Tetragonal PdCu19 from first principles

The starting structure is a guess, made by putting other elements into another crystal's structure, and relaxing or resizing it with learned potentials.

Our DFT code relaxed the cell in r2SCAN, with our DFT code's soft PAW datasets, plane waves to 500 eV, Gaussian smearing of 0.1 eV. A copy was also relaxed with PBEsol (our DFT code), the machine-learned potential MACE-MPA-0 and the hybrid HSE06 (our DFT code).

Computing times, on virtual CPUs of a shared AMD EPYC server
Method | k-points | One run
r2SCAN (our DFT code) | 10×10×2 | 1.8 min on 2 CPUs
PBEsol (our DFT code) | 10×10×2 | 2.3 min on 2 CPUs
MS-PBEl (VASP) | 10×10×2 | not given
r2SCAN (our DFT code, second run) | 10×10×2 | 57 s on 2 CPUs
HSE06 (our DFT code) | 10×10×2 | 1.7 min on 16 CPUs
MACE-MPA-0 | n/a | under 1 s on 1 CPU
One run is the wall time to compute the 20-atom cell from scratch, at fixed geometry with those k-points, plus any analysis of its bands, orbitals and charges, which differs between methods.

HSE06 tends to make a metal's bands too wide and its moments too large, so a GGA is often nearer to measurement. The density of states is a broadened average over interpolated bands, and can be 20% or more from the value at the Fermi level itself. The k-mesh alone can make changes of about 3% in the density of states, so its trend here is hardly resolved.

Property | Method and value
Formation energy (eV/atom) | r2SCAN gives −0.018, PBEsol gives −0.017, MACE-MPA-0 gives −0.021, HSE06 gives −0.030
Bulk modulus (GPa) | PBEsol gives 171, MACE-MPA-0 gives 134
Density of states within 0.4 eV of E_F (states/eV per atom) | r2SCAN gives 0.29, PBEsol gives 0.31, HSE06 gives 0.23
Shear modulus (GPa) | PBEsol gives 62, MACE-MPA-0 gives 48

At 0 K, PBEsol finds no imaginary vibration at the zone centre.

The crystal is tetragonal (P4/mmm). Its primitive cell in fractional coordinates:
a, b, c = 3.617, 3.617, 17.773 Å; α, β, γ = 90°, 90°, 90°
Cu 0.5 0.5 0
Cu 0 0.5 0.5
Cu 0.5 0 0.5
Cu 0 0 0.2037
Cu 0 0 0.7963
Cu 0 0 0.4012
Cu 0 0 0.5988
Cu 0.5 0.5 0.2038
Cu 0.5 0.5 0.7962
Cu 0.5 0.5 0.4012
Cu 0.5 0.5 0.5988
Cu 0 0.5 0.1052
Cu 0 0.5 0.8948
Cu 0.5 0 0.1052
Cu 0.5 0 0.8948
Cu 0 0.5 0.3026
Cu 0 0.5 0.6974
Cu 0.5 0 0.3026
Cu 0.5 0 0.6974
Pd 0 0 0